Relaxed structures: P4/mmm MnIr(110) on Pnma Sb2S3(100)

3 cells of MnIr(110) on 1 of Sb2S3(100), with [1-10] along [010]; the film is strained by +3.9% and −0.5% in the plane and −1.9% along its normal. The learned potential PET-MAD placed the film on the substrate, for up to three pairs of terminations. DFT then relaxed up to 6 Å on each side of the interface, with the rest of the substrate held and the rest of the film rigid, and the same atoms of each slab alone.

The interface (18 Ir, 18 Mn, 24 S and 16 Sb atoms), relaxed in r2SCAN+rVV10:
76
Lattice="3.8389 0 0 0 11.2201 0 0 0 48" pbc="T T F"
S 0.951 2.081 7.304
Sb 2.872 0.428 7.994
S 2.871 4.945 8.045
S 0.956 9.772 9.121
Sb 0.952 3.829 9.232
Sb 2.875 7.598 9.982
S 2.874 1.307 10.264
S 0.954 6.249 11.016
Sb 0.949 10.801 11.357
S 2.873 9.023 12.032
S 0.96 3.47 13.035
Sb 2.879 5.224 13.687
S 2.879 0.681 13.959
S 0.96 6.979 14.807
Sb 0.96 1.948 15.052
Sb 2.879 9.272 15.708
S 2.879 4.241 15.953
S 0.96 10.539 16.801
Sb 0.96 5.997 17.073
S 2.879 7.751 17.725
S 0.96 2.14 18.756
Sb 2.879 0.387 19.409
S 2.879 4.929 19.68
S 0.96 9.851 20.529
Sb 0.96 3.662 20.774
Sb 2.879 7.558 21.43
S 2.879 1.369 21.674
S 0.96 6.291 22.523
Sb 0.96 10.834 22.795
S 2.879 9.08 23.447
S 1.069 3.889 24.603
S 2.952 0.826 25.231
Sb 3.085 5.614 25.527
Sb 1.033 2.079 26.293
S 1.045 7.067 26.987
S 2.994 4.159 27.528
Sb 1.039 5.638 28.979
Sb 2.966 0.28 29.221
S 2.945 8.251 29.652
S 1.047 2.739 29.766
Ir 2.96 6.244 30.925
Ir 2.965 2.29 31.112
Mn 1.04 8.104 31.183
Mn 1.044 0.494 31.255
Mn 1.044 4.337 31.326
Ir 2.963 9.907 31.282
Ir 1.044 6.18 33.041
Mn 2.964 0.571 33.136
Ir 1.045 2.412 33.092
Mn 2.964 4.311 33.076
Mn 2.964 7.995 33.123
Ir 1.044 9.896 33.118
Mn 1.044 0.557 35.03
Ir 2.964 2.425 35.009
Mn 1.044 4.302 34.998
Ir 2.963 6.171 34.98
Mn 1.044 8.032 35.022
Ir 2.964 9.904 35.015
Mn 2.964 0.558 36.911
Ir 1.044 2.428 36.911
Mn 2.964 4.298 36.911
Ir 1.044 6.168 36.911
Mn 2.964 8.038 36.911
Ir 1.044 9.908 36.911
Mn 1.044 0.558 38.803
Ir 2.964 2.428 38.803
Mn 1.044 4.298 38.803
Ir 2.964 6.168 38.803
Mn 1.044 8.038 38.803
Ir 2.964 9.908 38.803
Mn 2.964 0.558 40.696
Ir 1.044 2.428 40.696
Mn 2.964 4.298 40.696
Ir 1.044 6.168 40.696
Mn 2.964 8.038 40.696
Ir 1.044 9.908 40.696

The strained slab of P4/mmm MnIr(110) alone (18 Ir and 18 Mn atoms), relaxed in r2SCAN+rVV10:
36
Lattice="3.8389 0 0 0 11.2201 0 0 0 23.04" pbc="T T F"
Mn 1.092 0.644 6.724
Mn 1.092 4.384 6.724
Mn 1.092 8.124 6.724
Ir 3.011 2.514 6.84
Ir 3.011 6.254 6.84
Ir 3.011 9.994 6.84
Ir 1.092 2.514 8.647
Ir 1.092 6.254 8.647
Ir 1.092 9.994 8.647
Mn 3.011 0.644 8.675
Mn 3.011 4.384 8.675
Mn 3.011 8.124 8.675
Mn 1.092 0.644 10.565
Ir 3.011 2.514 10.567
Mn 1.092 4.384 10.565
Ir 3.011 6.254 10.567
Mn 1.092 8.124 10.565
Ir 3.011 9.994 10.567
Mn 3.012 0.644 12.466
Ir 1.092 2.514 12.466
Mn 3.012 4.384 12.466
Ir 1.092 6.254 12.466
Mn 3.012 8.124 12.466
Ir 1.092 9.994 12.466
Mn 1.092 0.644 14.359
Ir 3.012 2.514 14.359
Mn 1.092 4.384 14.359
Ir 3.012 6.254 14.359
Mn 1.092 8.124 14.359
Ir 3.012 9.994 14.359
Mn 3.012 0.644 16.252
Ir 1.092 2.514 16.252
Mn 3.012 4.384 16.252
Ir 1.092 6.254 16.252
Mn 3.012 8.124 16.252
Ir 1.092 9.994 16.252
